Relaxed surfaces of MgNiIr (Imma)

Miller indices refer to the conventional cell with roughly a = 4.9 Å, b = 5.2 Å, c = 7.1 Å. A slab's termination, or an adsorbate's site, needn't be the most stable one. Unless it was free, the lattice is the bulk crystal's, which may come from another functional.

A (101) slab with H added as an adsorbate (1 H, 8 Ir, 8 Mg and 8 Ni atoms), relaxed in RPBE with the first 15 atoms held:
25
Lattice="5.0645 0 0 -0.2186 8.8946 0 0 0 22.4126" pbc="T T F"
Ni 2.294 5.916 5.961
Mg 4.942 4.476 6.618
Mg 2.315 8.874 6.698
Ir 3.757 2.206 7.921
Ir 2.436 4.417 7.855
Ir 1.079 6.697 7.907
Ir 5.051 0.02 7.965
Ni 1.197 2.211 7.973
Ni 3.609 6.666 7.966
Mg 4.905 4.426 9.54
Mg 2.251 8.85 9.548
Ni 2.419 2.912 9.941
Ni 4.787 7.385 9.971
Mg 4.955 1.447 10.365
Mg 2.302 5.871 10.372
Ir 2.368 1.372 11.935
Ir 1.075 3.598 11.942
Ni 3.595 3.627 11.881
Ni 0.945 8.072 11.962
Ir 3.461 8.082 12.018
Ir 4.781 5.86 12.136
Mg 2.26 5.788 13.291
Mg 4.865 1.492 13.377
Ni 4.798 4.091 13.925
H 4.796 2.801 14.887

A (101) slab with H added as an adsorbate (1 H, 8 Ir, 8 Mg and 8 Ni atoms), relaxed in RPBE with the first 15 atoms held:
25
Lattice="5.0645 0 0 -0.2186 8.8946 0 0 0 22.4126" pbc="T T F"
Ni 2.294 5.916 5.961
Mg 4.942 4.476 6.618
Mg 2.315 8.874 6.698
Ir 3.757 2.206 7.921
Ir 2.436 4.417 7.855
Ir 1.079 6.697 7.907
Ir 5.051 0.02 7.965
Ni 1.197 2.211 7.973
Ni 3.609 6.666 7.966
Mg 4.905 4.426 9.54
Mg 2.251 8.85 9.548
Ni 2.419 2.912 9.941
Ni 4.787 7.385 9.971
Mg 4.955 1.447 10.365
Mg 2.302 5.871 10.372
Ni 3.565 3.636 11.896
Ni 0.96 8.082 11.939
Ir 2.363 1.388 11.953
Ir 4.806 5.889 11.99
Ir 3.454 8.081 12.009
Ir 1.034 3.605 12.077
Mg 4.881 1.423 13.231
Mg 2.325 5.735 13.436
Ni 4.588 4.417 13.927
H 3.494 5.051 14.918

A (101) slab with S added as an adsorbate (8 Ir, 8 Mg, 8 Ni and 1 S atoms), relaxed in RPBE with the first 15 atoms held:
25
Lattice="5.0645 0 0 -0.2186 8.8946 0 0 0 22.4126" pbc="T T F"
Ni 2.294 5.916 5.961
Mg 4.942 4.476 6.618
Mg 2.315 8.874 6.698
Ir 3.757 2.206 7.921
Ir 2.436 4.417 7.855
Ir 1.079 6.697 7.907
Ir 5.051 0.02 7.965
Ni 1.197 2.211 7.973
Ni 3.609 6.666 7.966
Mg 4.905 4.426 9.54
Mg 2.251 8.85 9.548
Ni 2.419 2.912 9.941
Ni 4.787 7.385 9.971
Mg 4.955 1.447 10.365
Mg 2.302 5.871 10.372
Ni 3.566 3.795 11.755
Ir 1.016 3.675 11.909
Ni 1.006 8.194 11.917
Ir 3.458 8.166 11.926
Ir 4.823 5.982 12.174
Ir 2.564 1.555 12.367
Mg 2.284 5.836 13.295
Mg 0.133 1.274 13.42
Ni 4.493 4.048 13.851
S 3.272 2.349 14.5

A (101) slab with S added as an adsorbate (8 Ir, 8 Mg, 8 Ni and 1 S atoms), relaxed in RPBE with the first 15 atoms held:
25
Lattice="5.0645 0 0 -0.2186 8.8946 0 0 0 22.4126" pbc="T T F"
Ni 2.294 5.916 5.961
Mg 4.942 4.476 6.618
Mg 2.315 8.874 6.698
Ir 3.757 2.206 7.921
Ir 2.436 4.417 7.855
Ir 1.079 6.697 7.907
Ir 5.051 0.02 7.965
Ni 1.197 2.211 7.973
Ni 3.609 6.666 7.966
Mg 4.905 4.426 9.54
Mg 2.251 8.85 9.548
Ni 2.419 2.912 9.941
Ni 4.787 7.385 9.971
Mg 4.955 1.447 10.365
Mg 2.302 5.871 10.372
Ir 1.032 3.616 11.949
Ni 3.576 3.618 11.937
Ir 2.312 1.454 12.028
Ir 4.76 5.83 11.996
Ir 3.454 7.991 12.066
Ni 0.845 8.052 12.053
Mg 4.828 1.486 13.243
Mg 2.26 5.717 13.316
S 2.043 8.758 13.78
Ni 4.872 4.362 13.939

A (101) slab with S added as an adsorbate (8 Ir, 8 Mg, 8 Ni and 1 S atoms), relaxed in RPBE with the first 15 atoms held:
25
Lattice="5.0645 0 0 -0.2186 8.8946 0 0 0 22.4126" pbc="T T F"
Ni 2.294 5.916 5.961
Mg 4.942 4.476 6.618
Mg 2.315 8.874 6.698
Ir 3.757 2.206 7.921
Ir 2.436 4.417 7.855
Ir 1.079 6.697 7.907
Ir 5.051 0.02 7.965
Ni 1.197 2.211 7.973
Ni 3.609 6.666 7.966
Mg 4.905 4.426 9.54
Mg 2.251 8.85 9.548
Ni 2.419 2.912 9.941
Ni 4.787 7.385 9.971
Mg 4.955 1.447 10.365
Mg 2.302 5.871 10.372
Ir 1.035 3.659 11.914
Ni 3.591 3.701 11.923
Ir 3.43 8.117 11.928
Ni 0.968 8.154 11.885
Ir 2.434 1.458 11.98
Ir 4.818 6.012 12.351
Mg 4.965 1.379 13.223
Mg 2.341 5.804 13.484
Ni 4.776 4.073 13.982
S 0.149 6.035 14.731

A (101) slab (8 Ir, 8 Mg and 8 Ni atoms), relaxed in RPBE with the first 15 atoms held:
24
Lattice="5.0645 0 0 -0.2186 8.8946 0 0 0 22.4126" pbc="T T F"
Ni 2.294 5.916 5.961
Mg 4.942 4.476 6.618
Mg 2.315 8.874 6.698
Ir 3.757 2.206 7.921
Ir 2.436 4.417 7.855
Ir 1.079 6.697 7.907
Ir 5.051 0.02 7.965
Ni 1.197 2.211 7.973
Ni 3.609 6.666 7.966
Mg 4.905 4.426 9.54
Mg 2.251 8.85 9.548
Ni 2.419 2.912 9.941
Ni 4.787 7.385 9.971
Mg 4.955 1.447 10.365
Mg 2.302 5.871 10.372
Ir 2.382 1.381 11.949
Ni 3.603 3.634 11.937
Ni 0.954 8.085 11.932
Ir 1.068 3.595 12.019
Ir 3.457 8.089 11.999
Ir 4.779 5.879 12.058
Mg 4.898 1.419 13.222
Mg 2.271 5.821 13.296
Ni 4.912 4.378 13.954
